Relaxed surfaces of NaGaSi (P4/nmm)

Miller indices refer to the conventional cell with roughly a = 4.1 Å, c = 7.3 Å. A slab's termination, or an adsorbate's site, needn't be the most stable one. Unless it was free, the lattice is the bulk crystal's, which may come from another functional.

A (001) slab (2 Ga, 2 Na and 2 Si atoms), relaxed in RPBE:
6
Lattice="4.2361 0 0 0 4.2361 0 0 0 20.157" pbc="T T F"
Na 3.177 3.177 7.473
Si 1.059 1.059 8.488
Ga 3.177 1.059 10.079
Ga 1.059 3.177 10.079
Si 3.177 3.177 11.669
Na 1.059 1.059 12.684

A (001) slab with H added as an adsorbate (4 Ga, 1 H, 4 Na and 4 Si atoms), relaxed in RPBE with the first 8 atoms held:
13
Lattice="4.2361 4.2361 0 -4.2361 4.2361 0 0 0 20.157" pbc="T T F"
Na -1.059 3.177 6.223
Na 3.177 3.177 6.223
Si 1.059 1.059 7.238
Si 1.059 5.295 7.238
Ga -1.059 1.059 8.829
Ga -3.177 3.177 8.829
Ga 1.059 3.177 8.829
Ga -1.059 5.295 8.829
Si -1.059 7.412 10.196
Si -1.058 3.176 10.433
Na -3.174 5.292 11.297
Na 1.063 5.294 11.297
H 3.166 3.18 11.749

A (001) slab with OH added as an adsorbate (4 Ga, 1 H, 4 Na, 1 O and 4 Si atoms), relaxed in RPBE with the first 8 atoms held:
14
Lattice="4.2361 4.2361 0 -4.2361 4.2361 0 0 0 20.157" pbc="T T F"
Na -1.059 3.177 6.223
Na 3.177 3.177 6.223
Si 1.059 1.059 7.238
Si 1.059 5.295 7.238
Ga -1.059 1.059 8.829
Ga -3.177 3.177 8.829
Ga 1.059 3.177 8.829
Ga -1.059 5.295 8.829
Si -1.059 7.405 10.209
Si -1.059 3.155 10.434
Na -3.045 5.381 11.447
Na 0.927 5.381 11.447
O -1.059 6.826 11.946
H 3.177 3.337 12.574

A (001) slab with OH added as an adsorbate (4 Ga, 1 H, 4 Na, 1 O and 4 Si atoms), relaxed in RPBE with the first 8 atoms held:
14
Lattice="4.2361 4.2361 0 -4.2361 4.2361 0 0 0 20.157" pbc="T T F"
Na -1.059 3.177 6.223
Na 3.177 3.177 6.223
Si 1.059 1.059 7.238
Si 1.059 5.295 7.238
Ga -1.059 1.059 8.829
Ga -3.177 3.177 8.829
Ga 1.059 3.177 8.829
Ga -1.059 5.295 8.829
Si 3.182 3.182 10.198
Si -1.073 3.163 10.44
Na 1.017 5.253 11.395
Na 1.199 1.199 11.466
O 2.884 2.884 11.956
H 3.424 3.424 12.563

A (001) slab with OH added as an adsorbate (4 Ga, 1 H, 4 Na, 1 O and 4 Si atoms), relaxed in RPBE with the first 8 atoms held:
14
Lattice="4.2361 4.2361 0 -4.2361 4.2361 0 0 0 20.157" pbc="T T F"
Na -1.059 3.177 6.223
Na 3.177 3.177 6.223
Si 1.059 1.059 7.238
Si 1.059 5.295 7.238
Ga -1.059 1.059 8.829
Ga -3.177 3.177 8.829
Ga 1.059 3.177 8.829
Ga -1.059 5.295 8.829
Si 3.177 3.177 10.209
Si -1.059 3.177 10.435
Na 1.059 1.059 11.381
Na 1.059 5.295 11.381
O 3.177 3.177 11.963
H 3.177 3.177 12.932
